Relaxed structures: Pbca HfO2(010) on C2221 Y3TaO7(010)

2 cells of HfO2(010) on 1 of Y3TaO7(010), with [101] along [001]; the film is strained by +4.4% and +0.9% in the plane and −2.1% along its normal. The learned potential PET-MAD placed the film on the substrate, for up to three pairs of terminations. DFT then relaxed up to 6 Å on each side of the interface, with the rest of the substrate held and the rest of the film rigid, and the same atoms of each slab alone.

The interface (32 Hf, 120 O, 8 Ta and 24 Y atoms), relaxed in r2SCAN+rVV10:
184
Lattice="7.4245 0 0 0 7.4513 0 0 0 56" pbc="T T F"
O 1.857 7.445 6.827
Y 1.898 1.614 8.106
Y 1.816 5.825 8.109
O 1.857 3.72 8.854
O 7.311 1.581 9.114
O 3.827 5.861 9.119
O 3.884 1.573 9.154
O 7.254 5.867 9.162
O 1.857 7.448 9.73
Ta 3.769 0.025 10.293
Ta 7.372 7.423 10.293
Y 0.109 3.518 10.376
Y 3.6 3.925 10.381
O 5.569 7.449 11.062
O 5.569 3.727 11.471
O 0.178 1.525 11.667
O 1.853 3.727 11.734
O 3.531 5.932 11.672
O 3.42 1.295 11.754
O 0.297 6.171 11.764
Y 5.521 1.727 12.769
Y 5.618 5.725 12.768
Y 1.804 1.944 13.135
Y 1.91 5.505 13.139
O 5.568 0 14.136
O 1.856 0 14.238
O 3.9 2.202 14.301
O 7.117 2.353 14.254
O 4.02 5.098 14.254
O 7.236 5.249 14.301
O 1.856 3.726 14.884
Y 3.712 0.195 15.589
Ta 0 3.718 15.589
Ta 3.712 3.733 15.589
Y 0 7.256 15.589
O 5.568 3.726 16.293
O 5.568 0 16.94
O 3.524 2.202 16.877
O 0.308 2.353 16.924
O 3.405 5.098 16.924
O 0.188 5.249 16.877
O 1.856 0 17.041
Y 5.622 1.991 18.021
Y 5.515 5.46 18.021
Y 1.91 1.735 18.389
Y 1.802 5.716 18.389
O 5.568 3.726 19.369
O 4.02 1.372 19.487
O 7.236 1.524 19.534
O 1.856 3.726 19.471
O 3.9 5.928 19.534
O 7.117 6.079 19.487
O 1.856 0 20.117
Ta 3.712 0.008 20.822
Y 0 3.531 20.822
Y 3.712 3.921 20.822
Ta 0 7.444 20.822
O 5.568 0 21.526
O 0.188 1.524 22.11
O 3.524 5.928 22.11
O 3.405 1.372 22.157
O 5.568 3.726 22.173
O 0.308 6.079 22.157
O 1.856 3.726 22.274
Y 5.511 1.782 23.241
Y 5.63 5.667 23.244
Y 1.78 2.011 23.646
Y 1.927 5.437 23.645
O 5.574 0.001 24.597
O 7.081 2.552 24.597
O 4.051 4.928 24.638
O 7.262 5.253 24.741
O 3.88 2.189 24.757
O 1.865 7.447 24.873
O 1.857 3.714 25.437
Y 3.829 0.247 25.966
Y 7.325 7.18 25.976
Ta 0.011 3.73 26.128
Ta 3.694 3.709 26.134
O 5.564 3.722 26.813
O 0.179 2.078 27.138
O 3.505 5.316 27.201
O 0.05 5.331 27.32
O 3.682 2.104 27.36
O 5.574 7.412 27.35
Y 5.795 1.89 28.352
Y 5.335 5.496 28.357
O 5.9 3.752 29.667
O 5.314 0.24 30.142
O 0.104 1.604 30.101
O 1.604 3.966 30.206
O 3.801 5.576 30.186
Hf 7.298 3.419 30.999
Hf 3.221 3.935 31.261
Hf 3.703 7.197 31.331
Hf 6.982 0.185 31.361
O 3.404 1.864 31.948
O 7.09 5.592 32.024
O 1.648 7.339 32.016
O 5.35 3.622 32.224
O 7.116 1.824 32.609
O 1.666 3.665 32.72
O 3.418 5.564 32.66
O 5.294 7.378 32.671
Hf 1.711 1.681 33.463
Hf 5.107 1.987 33.498
Hf 5.458 5.329 33.481
Hf 1.393 5.656 33.468
O 3.401 0.911 34.383
O 7.148 4.635 34.429
O 0.625 7.393 34.381
O 4.358 3.666 34.461
O 6.207 1.809 35.199
O 1.535 2.708 35.219
O 2.471 5.53 35.207
O 5.251 6.462 35.21
Hf 6.974 0.083 36.137
Hf 7.255 3.52 36.137
Hf 3.262 3.808 36.137
Hf 3.543 7.246 36.137
O 1.523 0.013 37.012
O 3.48 1.778 37.012
O 5.235 3.739 37.012
O 7.192 5.504 37.012
O 5.228 0.004 37.49
O 7.184 1.772 37.491
O 1.515 3.73 37.49
O 3.472 5.497 37.491
Hf 1.735 1.703 38.366
Hf 5.166 1.986 38.367
Hf 5.447 5.429 38.366
Hf 1.453 5.712 38.367
O 3.444 2.769 39.296
O 6.221 3.709 39.297
O 7.156 6.495 39.296
O 2.509 7.434 39.297
O 5.299 0.902 40.086
O 0.649 1.845 40.085
O 1.587 4.628 40.086
O 4.362 5.57 40.085
Hf 7.024 0.127 41.017
Hf 7.305 3.566 41.018
Hf 3.312 3.853 41.017
Hf 3.592 7.292 41.018
O 3.372 1.869 41.893
O 5.329 3.632 41.893
O 7.084 5.595 41.893
O 1.617 7.357 41.893
O 7.094 1.878 42.372
O 1.626 3.643 42.372
O 3.382 5.604 42.372
O 5.338 7.368 42.372
Hf 1.688 1.659 43.247
Hf 5.118 1.943 43.246
Hf 5.4 5.385 43.247
Hf 1.406 5.668 43.246
O 3.406 0.865 44.174
O 4.326 3.666 44.17
O 7.119 4.591 44.174
O 0.614 7.391 44.17
O 6.227 1.816 44.979
O 1.563 2.771 44.977
O 2.514 5.542 44.979
O 5.275 6.496 44.977
Hf 6.951 0.129 45.913
Hf 7.305 3.5 45.912
Hf 3.239 3.854 45.913
Hf 3.593 7.225 45.912
O 3.42 1.783 46.69
O 5.241 3.677 46.69
O 7.132 5.509 46.69
O 1.528 7.403 46.69
O 5.237 0.056 47.354
O 7.233 1.78 47.358
O 1.525 3.782 47.354
O 3.521 5.506 47.358
Hf 1.885 1.615 48.101
Hf 5.079 2.141 48.1
Hf 5.597 5.34 48.101
Hf 1.367 5.867 48.1
O 3.42 2.303 49.144
O 5.76 3.683 49.143
O 7.132 6.028 49.144
O 2.047 7.408 49.143

The strained slab of Pbca HfO2(010) alone (32 Hf and 64 O atoms), relaxed in r2SCAN+rVV10:
96
Lattice="7.4245 0 0 0 7.4513 0 0 0 32" pbc="T T F"
O 5.265 0.468 6.576
O 0.232 1.797 6.58
O 1.554 4.194 6.576
O 3.945 5.523 6.581
Hf 6.925 0.26 7.595
Hf 0.021 3.459 7.592
Hf 3.212 3.985 7.595
Hf 3.733 7.185 7.593
O 3.373 1.908 8.355
O 5.375 3.625 8.351
O 7.085 5.634 8.354
O 1.663 7.35 8.351
O 7.088 1.802 9.011
O 1.558 3.628 9.01
O 3.376 5.528 9.011
O 5.27 7.354 9.01
Hf 1.728 1.624 9.783
Hf 5.09 1.974 9.783
Hf 5.441 5.349 9.783
Hf 1.378 5.699 9.783
O 3.41 0.889 10.721
O 4.361 3.66 10.719
O 7.122 4.614 10.721
O 0.649 7.385 10.719
O 6.172 1.782 11.524
O 1.539 2.707 11.522
O 2.46 5.508 11.524
O 5.251 6.433 11.522
Hf 6.97 0.069 12.446
Hf 7.252 3.506 12.445
Hf 3.258 3.794 12.446
Hf 3.539 7.232 12.445
O 3.477 1.765 13.32
O 5.232 3.725 13.321
O 7.189 5.49 13.32
O 1.52 7.45 13.321
O 7.18 1.758 13.8
O 1.512 3.716 13.799
O 3.468 5.483 13.8
O 5.224 7.442 13.799
Hf 1.732 1.689 14.674
Hf 5.162 1.972 14.676
Hf 5.444 5.415 14.674
Hf 1.45 5.698 14.676
O 3.44 2.755 15.604
O 6.218 3.695 15.606
O 7.153 6.481 15.604
O 2.506 7.42 15.606
O 5.295 0.888 16.395
O 0.646 1.831 16.394
O 1.583 4.614 16.395
O 4.358 5.556 16.394
Hf 7.021 0.114 17.325
Hf 7.301 3.552 17.327
Hf 3.309 3.839 17.325
Hf 3.589 7.278 17.327
O 3.368 1.855 18.202
O 5.326 3.618 18.201
O 7.08 5.581 18.202
O 1.613 7.344 18.201
O 7.091 1.864 18.68
O 1.622 3.629 18.68
O 3.378 5.59 18.68
O 5.334 7.354 18.68
Hf 1.684 1.645 19.556
Hf 5.114 1.929 19.554
Hf 5.397 5.371 19.556
Hf 1.402 5.655 19.554
O 3.403 0.852 20.482
O 4.322 3.652 20.479
O 7.115 4.577 20.482
O 0.61 7.377 20.479
O 6.223 1.803 21.288
O 1.56 2.757 21.285
O 2.511 5.528 21.288
O 5.272 6.483 21.285
Hf 6.947 0.115 22.221
Hf 7.302 3.486 22.221
Hf 3.235 3.84 22.221
Hf 3.59 7.212 22.221
O 3.416 1.77 22.998
O 5.237 3.663 22.998
O 7.128 5.495 22.998
O 1.525 7.389 22.998
O 5.234 0.042 23.663
O 7.23 1.766 23.667
O 1.522 3.768 23.663
O 3.518 5.492 23.667
Hf 1.881 1.601 24.41
Hf 5.075 2.127 24.409
Hf 5.593 5.327 24.41
Hf 1.363 5.853 24.409
O 3.417 2.289 25.453
O 5.756 3.669 25.452
O 7.129 6.014 25.453
O 2.044 7.395 25.452
